Relaxed point defects in K2Mg2PAs (Pmma)

Each is one defect in a periodic cell, named by the atoms that it adds and removes. Nearby atoms may have rearranged, and its site needn't be the most stable one. Unless it was free, the lattice is the bulk crystal's, which may come from another functional.

K in place of one P atom (As8K17Mg16P7, charge +2), relaxed in r2SCAN:
48
Lattice="6.362 -6.3616 -7.6651 6.362 6.3616 -7.6651 6.362 -6.3616 7.6651" pbc="T T T"
K 10.535 0.007 -12.337
K 11.19 -3.153 -10.424
As 7.967 -3.143 -9.256
As 7.969 3.145 -9.257
As 14.337 -3.169 -9.102
P 11.18 0.001 -9.058
Mg 9.562 -4.783 -7.839
Mg 12.709 -4.801 -7.704
Mg 15.905 -4.814 -7.686
Mg 6.397 -1.571 -7.67
Mg 9.561 -1.558 -7.719
Mg 6.398 1.574 -7.671
Mg 9.562 1.56 -7.718
Mg 12.711 -1.581 -7.62
P 14.281 -6.358 -6.333
P 7.983 0.001 -6.323
As 11.072 -3.236 -6.22
K 7.256 -6.387 -5.149
K 14.294 -3.179 -4.973
K 11.34 -6.359 -4.898
K 8.006 -2.85 -4.872
K 4.813 0.001 -4.883
K 11.143 0.001 -4.898
K 8.011 2.841 -4.866
K 11.08 -9.445 -2.802
K 11.077 -3.279 -2.803
K 4.831 -3.206 -2.761
K 14.193 -6.362 -2.733
K 7.947 0 -2.728
K 8.059 -6.356 -2.24
P 4.792 0.002 -1.479
P 11.1 0.003 -1.505
As 7.976 -3.186 -1.435
P 11.146 -6.359 -1.315
Mg 12.662 -11.081 -0.319
Mg 12.66 -1.64 -0.328
Mg 3.204 -1.577 -0.177
Mg 6.348 -4.776 0.046
Mg 6.347 -1.556 -0.037
Mg 9.545 -1.54 -0.02
Mg 9.603 -7.966 0.089
Mg 9.604 -4.752 0.09
P 7.98 -6.358 1.383
As 4.709 -3.122 1.444
As 11.251 -9.68 1.48
As 11.256 -3.036 1.48
K 7.934 -3.175 2.692
K 7.995 -6.358 4.753

K in place of one P atom (As8K17Mg16P7, charge +4), relaxed in r2SCAN:
48
Lattice="6.362 -6.3616 -7.6651 6.362 6.3616 -7.6651 6.362 -6.3616 7.6651" pbc="T T T"
K 10.743 0.001 -12.431
K 11.273 -3.024 -10.511
As 7.956 -3.188 -9.194
As 7.955 3.19 -9.194
As 14.316 -3.17 -9.089
P 11.136 0.002 -9.003
Mg 9.813 -4.548 -8.069
Mg 12.768 -4.805 -7.648
Mg 15.864 -4.806 -7.647
Mg 12.708 -1.573 -7.611
Mg 6.37 -1.529 -7.636
Mg 9.54 -1.527 -7.639
Mg 6.369 1.531 -7.636
Mg 9.54 1.531 -7.638
P 14.315 -6.359 -6.279
P 7.955 0.001 -6.281
As 11.039 -3.281 -6.188
K 7.919 -6.371 -5.789
K 14.316 -3.16 -4.932
K 4.751 0.002 -4.857
K 11.16 0.002 -4.857
K 11.514 -6.358 -4.776
K 7.953 -2.814 -4.828
K 7.952 2.813 -4.826
K 10.997 -9.381 -2.848
K 4.912 -3.336 -2.845
K 10.996 -3.34 -2.848
K 14.312 -6.361 -2.697
K 7.952 0 -2.735
K 7.956 -6.359 -2.385
As 7.954 -3.188 -1.425
P 4.79 0.002 -1.448
P 11.115 0.002 -1.448
P 11.135 -6.36 -1.335
Mg 12.453 -10.902 -0.413
Mg 3.453 -1.813 -0.408
Mg 12.45 -1.819 -0.416
Mg 6.406 -1.552 0.017
Mg 9.502 -1.552 0.018
Mg 9.563 -7.937 0.055
Mg 6.346 -4.784 0.054
Mg 9.563 -4.783 0.057
P 7.955 -6.36 1.39
As 11.233 -9.647 1.48
As 4.676 -3.076 1.478
As 11.234 -3.073 1.48
K 7.954 -3.196 2.733
K 7.953 -6.361 4.726

K in place of one P atom (As8K17Mg16P7, charge -2), relaxed in r2SCAN:
48
Lattice="6.362 -6.3616 -7.6651 6.362 6.3616 -7.6651 6.362 -6.3616 7.6651" pbc="T T T"
K 10.43 0.023 -12.328
K 11.142 -3.204 -10.378
As 7.977 3.048 -9.364
As 7.977 -3.062 -9.346
As 14.345 -3.165 -9.12
P 11.227 0.003 -9.129
Mg 15.93 -4.82 -7.761
Mg 9.59 -1.565 -7.786
Mg 9.59 1.566 -7.789
Mg 12.646 -4.78 -7.706
Mg 6.443 -1.614 -7.679
Mg 12.769 -1.541 -7.654
Mg 6.446 1.615 -7.685
Mg 9.328 -4.854 -7.453
P 14.269 -6.355 -6.401
As 11.178 -3.091 -6.25
P 8.021 0.001 -6.344
K 7.029 -6.408 -5.065
K 14.292 -3.185 -5.031
K 11.282 -6.358 -4.897
K 8.075 -2.92 -4.881
K 4.869 0.003 -4.926
K 11.161 0.001 -4.939
K 8.086 2.91 -4.88
K 11.092 -9.428 -2.819
K 14.063 -6.368 -2.825
K 11.084 -3.301 -2.825
K 4.786 -3.154 -2.713
K 7.878 -0.001 -2.725
K 8.21 -6.348 -2.356
P 11.013 0.003 -1.628
As 7.986 -3.185 -1.442
P 4.691 0.001 -1.377
P 11.173 -6.36 -1.21
Mg 12.806 -11.201 -0.252
Mg 12.812 -1.526 -0.276
Mg 9.572 -1.53 -0.09
Mg 6.407 -4.812 0.017
Mg 6.286 -1.573 -0.036
Mg 9.624 -7.972 0.119
Mg 9.628 -4.742 0.123
Mg 2.972 -1.517 0.192
P 8.027 -6.356 1.405
As 4.813 -3.263 1.419
As 11.228 -9.685 1.469
As 11.241 -3.026 1.47
K 7.935 -3.165 2.635
K 8.051 -6.357 4.818

K in place of one P atom (As8K17Mg16P7, charge -4), relaxed in r2SCAN:
48
Lattice="6.362 -6.3616 -7.6651 6.362 6.3616 -7.6651 6.362 -6.3616 7.6651" pbc="T T T"
K 10.724 0.018 -12.484
K 11.157 -3.146 -10.418
As 7.941 -3.097 -9.3
As 7.941 3.088 -9.322
As 14.323 -3.155 -9.102
P 11.158 0.004 -9.034
Mg 12.676 -4.809 -7.765
Mg 15.941 -4.819 -7.766
Mg 9.541 -1.589 -7.762
Mg 9.539 1.593 -7.766
Mg 6.433 -4.923 -7.673
Mg 6.425 4.924 -7.708
Mg 9.399 -4.929 -7.567
Mg 12.713 -1.569 -7.604
P 14.297 -6.354 -6.376
P 7.971 0.002 -6.371
As 11.153 -3.159 -6.251
K 7.644 -6.426 -4.996
K 14.291 -3.201 -5.029
K 4.82 0.002 -4.963
K 11.116 0 -4.983
K 11.351 -6.349 -4.879
K 7.995 -2.933 -4.919
K 7.999 2.907 -4.918
K 11.084 -9.454 -2.778
K 14.217 -6.368 -2.814
K 11.07 -3.274 -2.786
K 4.806 -3.219 -2.76
K 7.943 -0.005 -2.811
K 8.047 -6.343 -2.176
P 10.987 -0.004 -1.681
P 4.884 -0.001 -1.627
As 7.961 -3.197 -1.412
P 11.135 -6.356 -1.269
Mg 6.311 -1.543 -0.09
Mg 9.579 -1.535 -0.091
Mg 12.739 -7.966 -0.045
Mg 12.743 -4.752 -0.05
Mg 9.569 -7.942 0.118
Mg 6.346 -4.783 0.073
Mg 9.575 -4.768 0.132
Mg 3.034 -1.437 0.07
P 7.947 -6.358 1.413
As 4.777 -3.189 1.423
As 11.123 -9.563 1.459
As 11.14 -3.141 1.469
K 7.93 -3.147 2.642
K 7.985 -6.352 4.843

K in place of one P atom (As8K17Mg16P7, charge +3, atomic moments summing to 0.4 μB), relaxed in r2SCAN:
48
Lattice="6.362 -6.3616 -7.6651 6.362 6.3616 -7.6651 6.362 -6.3616 7.6651" pbc="T T T"
K 10.473 0.009 -12.279
K 11.228 -3.128 -10.44
As 7.975 -3.158 -9.229
As 7.976 3.16 -9.231
As 14.345 -3.17 -9.097
P 11.179 0.002 -9.044
Mg 9.654 -4.701 -7.898
Mg 12.731 -4.798 -7.691
Mg 15.891 -4.817 -7.662
Mg 9.568 -1.543 -7.692
Mg 9.568 1.545 -7.691
Mg 6.399 -1.556 -7.636
Mg 12.726 -1.574 -7.625
Mg 6.4 1.558 -7.636
P 14.275 -6.358 -6.318
P 7.988 0.001 -6.299
As 11.072 -3.241 -6.215
K 7.141 -6.389 -5.31
K 14.294 -3.17 -4.956
K 11.354 -6.359 -4.894
K 8.014 -2.841 -4.854
K 4.799 0.001 -4.865
K 11.165 0.001 -4.881
K 8.016 2.832 -4.85
K 11.049 -9.4 -2.83
K 11.045 -3.324 -2.834
K 4.868 -3.231 -2.776
K 14.175 -6.362 -2.7
K 7.956 -0.001 -2.73
K 8.065 -6.356 -2.304
P 4.784 0.002 -1.461
P 11.118 0.003 -1.482
As 7.984 -3.185 -1.429
P 11.154 -6.359 -1.3
Mg 12.568 -10.981 -0.395
Mg 12.564 -1.742 -0.405
Mg 3.295 -1.659 -0.237
Mg 6.364 -4.783 0.041
Mg 6.369 -1.558 -0.023
Mg 9.53 -1.538 0.005
Mg 9.599 -7.96 0.087
Mg 9.601 -4.758 0.089
P 7.985 -6.359 1.388
As 11.264 -9.697 1.495
As 4.709 -3.117 1.451
As 11.268 -3.02 1.495
K 7.933 -3.185 2.71
K 7.996 -6.358 4.738

K in place of one P atom (As8K17Mg16P7, charge +1, atomic moments summing to 0.4 μB), loosely relaxed in r2SCAN:
48
Lattice="6.362 -6.3616 -7.6651 6.362 6.3616 -7.6651 6.362 -6.3616 7.6651" pbc="T T T"
K 10.412 -0.015 -12.256
K 11.212 -3.169 -10.413
As 7.977 -3.117 -9.283
As 7.98 3.15 -9.248
As 14.348 -3.186 -9.072
P 11.2 -0.001 -9.083
Mg 9.504 -4.812 -7.804
Mg 12.696 -4.808 -7.697
Mg 15.918 -4.832 -7.696
Mg 9.577 -1.555 -7.745
Mg 9.586 1.558 -7.732
Mg 6.428 -1.589 -7.648
Mg 12.733 -1.576 -7.642
Mg 6.427 1.6 -7.636
P 14.268 -6.364 -6.333
As 11.09 -3.208 -6.255
P 8.014 0.001 -6.311
K 6.988 -6.308 -5.106
K 14.281 -3.189 -4.991
K 11.25 -6.37 -4.911
K 8.068 -2.921 -4.868
K 4.849 0 -4.903
K 11.152 -0.003 -4.92
K 8.078 2.928 -4.855
K 11.058 -9.403 -2.822
K 11.069 -3.309 -2.812
K 14.096 -6.342 -2.738
K 4.836 -3.186 -2.736
K 7.934 0.001 -2.739
K 8.152 -6.376 -2.299
P 11.037 0.002 -1.583
P 4.774 -0.005 -1.465
As 7.993 -3.185 -1.425
P 11.181 -6.357 -1.227
Mg 12.695 -11.148 -0.372
Mg 12.688 -1.553 -0.35
Mg 3.16 -1.543 -0.08
Mg 6.381 -4.795 0.019
Mg 6.342 -1.566 -0.034
Mg 9.553 -1.531 -0.037
Mg 9.622 -7.979 0.112
Mg 9.619 -4.747 0.106
P 8.001 -6.367 1.395
As 4.759 -3.177 1.412
As 11.277 -9.718 1.479
As 11.271 -3 1.478
K 7.924 -3.174 2.673
K 8.022 -6.366 4.751

K in place of one P atom (As8K17Mg16P7, charge -1, atomic moments summing to 0.5 μB), relaxed in r2SCAN:
48
Lattice="6.362 -6.3616 -7.6651 6.362 6.3616 -7.6651 6.362 -6.3616 7.6651" pbc="T T T"
K 10.378 0.023 -12.238
K 11.171 -3.19 -10.391
As 7.976 -3.016 -9.387
As 7.977 3.009 -9.397
As 14.363 -3.183 -9.102
P 11.243 0.003 -9.103
Mg 9.58 -1.546 -7.791
Mg 9.582 1.548 -7.791
Mg 12.671 -4.785 -7.712
Mg 15.96 -4.815 -7.705
Mg 6.438 -1.585 -7.672
Mg 6.441 1.586 -7.676
Mg 9.357 -4.778 -7.627
Mg 12.758 -1.556 -7.644
P 14.272 -6.357 -6.394
As 11.137 -3.13 -6.26
P 8.024 0.001 -6.323
K 6.97 -6.393 -5.135
K 11.171 -6.359 -4.996
K 14.28 -3.185 -5.033
K 8.067 -2.942 -4.889
K 4.867 0.004 -4.881
K 11.151 -0.001 -4.91
K 8.074 2.932 -4.886
K 13.977 -6.367 -2.878
K 11.089 -9.407 -2.808
K 11.083 -3.32 -2.812
K 4.814 -3.165 -2.724
K 7.961 -0.001 -2.694
K 8.166 -6.353 -2.333
P 11.149 0.002 -1.492
As 8.003 -3.171 -1.43
P 4.705 0.001 -1.378
P 11.16 -6.36 -1.221
Mg 12.844 -1.636 -0.254
Mg 12.84 -11.088 -0.238
Mg 6.398 -4.8 0.025
Mg 2.999 -1.588 0.036
Mg 6.311 -1.571 -0.043
Mg 9.602 -1.538 -0.036
Mg 9.619 -7.964 0.126
Mg 9.621 -4.753 0.129
P 8.006 -6.358 1.417
As 4.777 -3.228 1.408
As 11.242 -9.656 1.496
As 11.251 -3.057 1.495
K 7.924 -3.165 2.634
K 8.028 -6.357 4.819

K in place of one P atom (As8K17Mg16P7, charge -3, atomic moments summing to 0.5 μB), relaxed in r2SCAN:
48
Lattice="6.362 -6.3616 -7.6651 6.362 6.3616 -7.6651 6.362 -6.3616 7.6651" pbc="T T T"
K 10.63 0.051 -12.486
K 11.123 -3.198 -10.392
As 7.947 -3.102 -9.304
As 7.952 3.083 -9.341
As 14.318 -3.157 -9.136
P 11.189 0.007 -9.11
Mg 15.932 -4.81 -7.785
Mg 9.564 -1.585 -7.774
Mg 9.566 1.584 -7.78
Mg 12.649 -4.793 -7.731
Mg 6.406 -1.602 -7.704
Mg 6.417 1.61 -7.708
Mg 12.736 -1.55 -7.64
Mg 9.362 -4.913 -7.477
P 14.286 -6.344 -6.394
P 8.003 -0.001 -6.356
As 11.169 -3.115 -6.248
K 7.343 -6.548 -5.002
K 14.3 -3.178 -5.03
K 11.146 -0.003 -4.964
K 8.019 -2.937 -4.908
K 4.829 -0.004 -4.949
K 8.061 2.881 -4.902
K 11.324 -6.346 -4.836
K 11.1 -9.454 -2.797
K 14.225 -6.373 -2.81
K 11.075 -3.269 -2.809
K 7.883 -0.013 -2.77
K 4.783 -3.167 -2.729
K 8.134 -6.318 -2.235
P 10.984 0.007 -1.69
P 4.78 -0.005 -1.503
As 7.967 -3.174 -1.421
P 11.161 -6.347 -1.255
Mg 12.776 -1.469 -0.163
Mg 12.77 -11.266 -0.079
Mg 9.585 -1.519 -0.098
Mg 6.374 -4.795 0.046
Mg 6.291 -1.552 -0.048
Mg 9.596 -7.945 0.099
Mg 9.613 -4.747 0.128
Mg 3.023 -1.473 0.131
P 7.987 -6.353 1.398
As 4.798 -3.235 1.431
As 11.153 -9.585 1.459
As 11.199 -3.093 1.476
K 7.944 -3.156 2.643
K 8.011 -6.345 4.848

K in place of one As atom (As7K17Mg16P8, charge +2), relaxed in r2SCAN:
48
Lattice="6.362 -6.3616 -7.6651 6.362 6.3616 -7.6651 6.362 -6.3616 7.6651" pbc="T T T"
K 11.178 0.016 -12.513
K 11.163 -3.186 -10.391
As 7.973 -3.185 -9.139
As 14.337 -3.188 -9.101
P 11.242 0.11 -9.064
As 7.919 3.177 -9.091
Mg 9.601 -1.517 -7.753
Mg 9.598 -4.851 -7.749
Mg 12.755 -4.811 -7.656
Mg 12.757 -1.561 -7.657
Mg 9.542 1.57 -7.659
Mg 15.915 -4.807 -7.625
Mg 6.35 1.557 -7.646
Mg 6.35 4.796 -7.642
P 7.969 -6.357 -6.315
P 7.971 -0.011 -6.322
P 14.326 -6.337 -6.186
As 11.145 -3.184 -6.242
K 8.018 -3.178 -5.486
K 14.27 -3.185 -4.962
K 7.944 3.17 -4.995
K 11.085 -6.293 -4.821
K 11.078 -0.078 -4.816
K 4.82 -0.026 -4.845
K 8.001 -6.685 -2.862
K 14.294 -6.365 -2.787
K 4.337 -3.179 -2.847
K 7.996 0.291 -2.847
K 11.143 -9.551 -2.714
K 11.316 -3.184 -2.722
K 7.457 -3.234 -2.538
P 11.068 -6.312 -1.375
P 4.872 -0.114 -1.395
P 11.07 -0.06 -1.372
Mg 12.704 -11.197 -0.054
Mg 12.703 -7.896 -0.058
Mg 9.553 -7.929 0.039
Mg 3.178 -1.576 0.01
Mg 9.57 -4.834 0.172
Mg 9.565 -1.543 0.164
Mg 6.306 -4.884 0.278
Mg 6.31 -1.491 0.265
As 11.17 -9.547 1.478
P 7.964 -6.397 1.482
As 11.15 -3.186 1.54
As 4.75 -3.185 1.551
K 7.976 -3.184 2.821
K 7.93 -6.366 4.879

K in place of one As atom (As7K17Mg16P8, charge +4), relaxed in r2SCAN:
48
Lattice="6.362 -6.3616 -7.6651 6.362 6.3616 -7.6651 6.362 -6.3616 7.6651" pbc="T T T"
K 11.264 0.089 -12.464
K 11.119 -3.188 -10.437
As 7.966 -3.184 -9.151
As 14.329 -3.188 -9.173
P 11.24 0.103 -9.09
As 7.93 3.176 -9.145
Mg 9.573 -4.829 -7.74
Mg 12.743 -4.759 -7.726
Mg 15.911 -4.755 -7.702
Mg 12.745 -1.613 -7.726
Mg 9.575 -1.54 -7.742
Mg 9.505 1.567 -7.716
Mg 6.393 4.798 -7.702
P 7.963 -6.363 -6.331
P 14.321 -6.354 -6.261
As 11.144 -3.185 -6.255
P 7.964 -0.006 -6.334
K 7.981 -3.183 -5.338
K 14.282 -3.186 -5
K 7.95 3.171 -5.012
K 10.996 -6.231 -4.766
K 4.906 -0.098 -4.795
K 10.989 -0.141 -4.763
K 7.976 -6.696 -2.903
K 4.363 -3.182 -2.884
K 7.973 0.308 -2.89
K 11.172 -9.55 -2.763
K 14.304 -6.386 -2.836
K 11.373 -3.185 -2.774
K 7.579 -3.228 -1.918
P 11.054 -6.303 -1.41
P 4.874 -0.11 -1.422
P 11.057 -0.067 -1.409
Mg 12.719 -11.179 -0.059
Mg 12.718 -7.914 -0.059
Mg 9.548 -7.979 -0.038
Mg 12.755 -4.807 -0.041
Mg 3.141 -1.575 -0.049
Mg 9.766 -5.043 0.325
Mg 9.767 -1.328 0.323
Mg 6.103 -5.084 0.413
Mg 6.109 -1.294 0.4
As 11.148 -9.547 1.436
P 7.961 -6.381 1.407
As 4.78 -3.183 1.487
As 11.111 -3.187 1.47
K 7.963 -3.183 2.834
K 7.941 -6.345 4.83

K in place of one As atom (As7K17Mg16P8, charge -2, atomic moments summing to 0.9 μB), relaxed in r2SCAN:
48
Lattice="6.362 -6.3616 -7.6651 6.362 6.3616 -7.6651 6.362 -6.3616 7.6651" pbc="T T T"
K 11.162 0.082 -12.484
K 11.134 -3.181 -10.308
As 7.937 -3.193 -9.135
As 14.263 -3.183 -9.052
P 11.124 -0.039 -8.982
As 7.988 3.165 -9.026
Mg 9.541 -4.827 -7.687
Mg 9.541 -1.555 -7.673
Mg 15.85 -4.857 -7.624
Mg 9.593 1.544 -7.585
Mg 6.321 1.556 -7.587
Mg 6.311 4.774 -7.602
Mg 12.713 -4.835 -7.541
Mg 12.715 -1.535 -7.543
P 7.922 -6.37 -6.312
P 7.93 -0.019 -6.281
P 14.314 -6.274 -6.062
As 11.079 -3.189 -6.126
K 7.809 -3.216 -5.481
K 7.955 3.189 -4.963
K 11.131 -6.379 -4.85
K 14.39 -3.181 -4.891
K 11.144 0.004 -4.852
K 4.786 -0.094 -4.826
K 7.852 -6.606 -2.828
K 11.546 -3.225 -2.775
K 7.83 0.276 -2.837
K 11.071 -9.545 -2.663
K 14.352 -6.355 -2.701
K 4.678 -3.2 -2.706
K 8.448 -3.073 -2.67
P 11.111 -6.334 -1.388
P 11.079 -0.064 -1.397
P 4.769 0.023 -1.327
Mg 12.66 -11.218 -0.102
Mg 12.673 -7.897 -0.083
Mg 6.524 -4.745 -0.077
Mg 9.497 -7.879 0.039
Mg 9.455 -4.753 0.032
Mg 6.514 -1.613 -0.049
Mg 3.231 -1.565 0.066
Mg 9.45 -1.61 0.087
As 11.094 -9.556 1.363
P 7.955 -6.445 1.58
As 4.756 -3.185 1.579
As 11.173 -3.191 1.648
K 7.925 -3.198 2.758
K 7.984 -6.397 4.957

K in place of one As atom (As7K17Mg16P8, charge -4), relaxed in r2SCAN:
48
Lattice="6.362 -6.3616 -7.6651 6.362 6.3616 -7.6651 6.362 -6.3616 7.6651" pbc="T T T"
K 11.17 0.054 -12.495
K 11.167 -3.188 -10.262
As 7.956 -3.187 -9.146
As 14.315 -3.188 -9.007
P 11.112 -0.013 -9.01
As 7.959 3.174 -9.036
Mg 9.567 -4.837 -7.732
Mg 9.563 -1.541 -7.726
Mg 12.742 -4.876 -7.579
Mg 15.893 -4.873 -7.584
Mg 12.739 -1.501 -7.578
Mg 6.32 1.568 -7.568
Mg 9.592 1.565 -7.567
Mg 6.322 4.783 -7.569
P 7.956 -6.343 -6.322
P 7.954 -0.029 -6.316
As 11.138 -3.189 -6.233
P 14.322 -6.305 -6.097
K 7.946 -3.19 -5.522
K 14.324 -3.183 -4.927
K 7.956 3.173 -4.89
K 11.111 -6.318 -4.83
K 4.802 -0.06 -4.829
K 11.109 -0.054 -4.83
K 7.943 -6.649 -2.831
K 4.539 -3.197 -2.751
K 11.395 -3.187 -2.75
K 7.948 0.273 -2.832
K 14.323 -6.344 -2.693
K 7.99 -3.181 -2.698
K 11.104 -9.55 -2.6
P 11.157 -6.363 -1.353
P 4.759 -0.008 -1.35
P 11.156 -0.007 -1.353
Mg 12.707 -11.196 -0.072
Mg 12.706 -7.898 -0.07
Mg 6.488 -4.666 -0.079
Mg 9.431 -4.66 -0.064
Mg 6.49 -1.715 -0.072
Mg 9.432 -1.707 -0.064
Mg 9.53 -7.856 0.078
Mg 3.232 -1.58 0.095
As 11.132 -9.545 1.417
P 7.955 -6.423 1.56
As 4.659 -3.186 1.727
As 11.254 -3.183 1.73
K 7.952 -3.186 2.744
K 7.959 -6.393 4.97

K in place of one As atom (As7K17Mg16P8, charge +3, atomic moments summing to 0.4 μB), relaxed in r2SCAN:
48
Lattice="6.362 -6.3616 -7.6651 6.362 6.3616 -7.6651 6.362 -6.3616 7.6651" pbc="T T T"
K 11.216 0.042 -12.496
K 11.146 -3.188 -10.41
As 7.976 -3.184 -9.143
As 14.341 -3.19 -9.129
P 11.255 0.12 -9.077
As 7.918 3.179 -9.11
Mg 9.592 -4.842 -7.745
Mg 12.755 -4.788 -7.684
Mg 15.921 -4.786 -7.652
Mg 12.758 -1.585 -7.687
Mg 9.595 -1.524 -7.75
Mg 6.369 1.557 -7.665
Mg 9.527 1.572 -7.685
Mg 6.369 4.799 -7.661
P 7.973 -6.359 -6.319
As 11.149 -3.182 -6.253
P 7.975 -0.008 -6.326
P 14.332 -6.343 -6.213
K 8.012 -3.177 -5.42
K 14.268 -3.186 -4.983
K 7.949 3.168 -5.001
K 11.048 -6.261 -4.796
K 11.038 -0.11 -4.788
K 4.862 -0.047 -4.831
K 7.998 -6.698 -2.886
K 4.306 -3.176 -2.889
K 7.992 0.295 -2.862
K 14.291 -6.373 -2.806
K 11.163 -9.55 -2.732
K 11.329 -3.183 -2.735
K 7.398 -3.258 -2.344
P 11.062 -6.306 -1.388
P 4.883 -0.121 -1.409
P 11.067 -0.062 -1.385
Mg 12.715 -11.189 -0.053
Mg 12.714 -7.903 -0.056
Mg 9.558 -7.949 0.01
Mg 3.164 -1.576 -0.015
Mg 9.658 -4.916 0.238
Mg 9.651 -1.46 0.226
Mg 6.225 -1.396 0.338
Mg 6.214 -4.983 0.36
As 11.168 -9.545 1.463
P 7.97 -6.391 1.453
As 4.769 -3.183 1.525
As 11.14 -3.184 1.518
K 7.978 -3.181 2.828
K 7.929 -6.355 4.86

K in place of one As atom (As7K17Mg16P8, charge +1, atomic moments summing to 0.4 μB), loosely relaxed in r2SCAN:
48
Lattice="6.362 -6.3616 -7.6651 6.362 6.3616 -7.6651 6.362 -6.3616 7.6651" pbc="T T T"
K 11.145 -0.004 -12.533
K 11.175 -3.185 -10.395
As 7.977 -3.174 -9.139
As 14.344 -3.191 -9.088
P 11.235 0.08 -9.068
As 7.912 3.184 -9.063
Mg 9.607 -1.513 -7.755
Mg 9.592 -4.837 -7.737
Mg 9.574 1.573 -7.653
Mg 12.757 -4.81 -7.638
Mg 15.921 -4.804 -7.598
Mg 12.769 -1.567 -7.625
P 7.974 -6.353 -6.286
P 7.977 0.004 -6.322
As 11.141 -3.182 -6.231
P 14.325 -6.299 -6.14
K 8.036 -3.145 -5.468
K 7.948 3.169 -5.015
K 14.253 -3.207 -4.92
K 4.798 -0.003 -4.857
K 11.124 -6.312 -4.844
K 11.106 -0.066 -4.824
K 8.016 -6.683 -2.833
K 14.289 -6.351 -2.756
K 4.322 -3.142 -2.832
K 8.005 0.265 -2.832
K 11.14 -9.551 -2.718
K 11.254 -3.171 -2.681
K 7.4 -3.367 -2.58
P 11.084 -6.354 -1.371
P 4.833 -0.061 -1.399
P 11.114 0.001 -1.367
Mg 12.72 -11.18 -0.033
Mg 12.71 -7.897 -0.048
Mg 12.683 -4.805 0.024
Mg 3.199 -1.561 0.026
Mg 9.466 -1.523 0.025
Mg 12.689 -1.548 0.036
Mg 9.553 -7.938 0.08
Mg 9.458 -4.868 0.092
Mg 6.407 -1.479 0.141
Mg 6.416 -4.915 0.221
As 11.187 -9.545 1.508
As 4.814 -3.18 1.496
As 11.084 -3.181 1.476
P 7.968 -6.476 1.58
K 7.978 -3.17 2.793
K 7.925 -6.364 4.915

K in place of one As atom (As7K17Mg16P8, charge -1, atomic moments summing to 0.5 μB), relaxed in r2SCAN:
48
Lattice="6.362 -6.3616 -7.6651 6.362 6.3616 -7.6651 6.362 -6.3616 7.6651" pbc="T T T"
K 11.174 0.118 -12.467
K 11.115 -3.183 -10.356
As 7.906 -3.191 -9.143
As 14.245 -3.184 -9.087
P 11.127 -0.062 -8.986
As 8.005 3.168 -9.026
Mg 9.516 -4.811 -7.674
Mg 9.518 -1.567 -7.665
Mg 15.823 -4.828 -7.638
Mg 9.597 1.532 -7.616
Mg 6.319 1.56 -7.614
Mg 12.69 -4.799 -7.543
Mg 12.693 -1.57 -7.545
P 7.906 -6.376 -6.315
P 7.911 -0.007 -6.298
As 11.046 -3.188 -6.11
P 14.29 -6.209 -6.02
K 7.77 -3.205 -5.384
K 7.965 3.184 -5.01
K 11.122 -6.389 -4.87
K 14.444 -3.178 -4.865
K 11.13 0.008 -4.866
K 4.799 -0.127 -4.807
K 11.691 -3.226 -2.868
K 7.818 0.25 -2.852
K 7.838 -6.6 -2.845
K 11.054 -9.548 -2.709
K 14.363 -6.362 -2.703
K 4.728 -3.189 -2.658
K 8.756 -3.109 -2.558
P 11.046 -6.281 -1.395
P 11.024 -0.11 -1.398
P 4.764 0.053 -1.327
Mg 12.642 -11.223 -0.104
Mg 12.65 -7.886 -0.095
Mg 6.543 -4.834 -0.054
Mg 9.469 -7.907 0.024
Mg 12.673 -1.585 0.04
Mg 3.234 -1.549 0.039
Mg 6.536 -1.527 -0.044
Mg 9.417 -4.873 0.18
Mg 9.41 -1.493 0.216
As 11.091 -9.553 1.341
As 4.835 -3.187 1.459
P 7.932 -6.511 1.627
As 11.117 -3.19 1.554
K 7.904 -3.195 2.771
K 7.994 -6.389 4.958

K in place of one As atom (As7K17Mg16P8, charge -3, atomic moments summing to 0.5 μB), relaxed in r2SCAN:
48
Lattice="6.362 -6.3616 -7.6651 6.362 6.3616 -7.6651 6.362 -6.3616 7.6651" pbc="T T T"
K 11.151 0.03 -12.49
K 11.158 -3.186 -10.272
As 7.953 -3.187 -9.134
As 14.312 -3.186 -9.015
P 11.11 -0.023 -9.011
As 7.959 3.172 -9.017
Mg 9.564 -4.833 -7.721
Mg 9.562 -1.544 -7.713
Mg 12.736 -4.871 -7.576
Mg 15.894 -4.871 -7.583
Mg 12.734 -1.506 -7.572
Mg 6.322 1.562 -7.563
Mg 9.591 1.559 -7.566
Mg 6.325 4.788 -7.565
P 7.958 -6.348 -6.286
P 7.953 -0.027 -6.276
As 11.129 -3.19 -6.196
P 14.319 -6.332 -6.122
K 7.937 -3.193 -5.533
K 14.323 -3.188 -4.926
K 7.96 3.177 -4.916
K 11.135 -6.348 -4.833
K 4.781 -0.036 -4.824
K 11.138 -0.024 -4.832
K 7.936 -6.651 -2.812
K 4.526 -3.199 -2.757
K 7.947 0.286 -2.812
K 14.322 -6.353 -2.699
K 8.018 -3.172 -2.718
K 11.412 -3.187 -2.742
K 11.11 -9.549 -2.609
P 11.154 -6.367 -1.357
P 4.754 0.006 -1.357
P 11.156 -0.004 -1.359
Mg 12.705 -11.197 -0.062
Mg 12.703 -7.898 -0.06
Mg 6.459 -4.686 -0.096
Mg 9.461 -4.683 -0.067
Mg 6.459 -1.69 -0.095
Mg 9.465 -1.689 -0.069
Mg 9.531 -7.862 0.081
Mg 3.232 -1.573 0.092
As 11.134 -9.546 1.441
P 7.955 -6.403 1.542
As 4.696 -3.186 1.69
As 11.228 -3.183 1.707
K 7.953 -3.188 2.726
K 7.958 -6.386 4.965
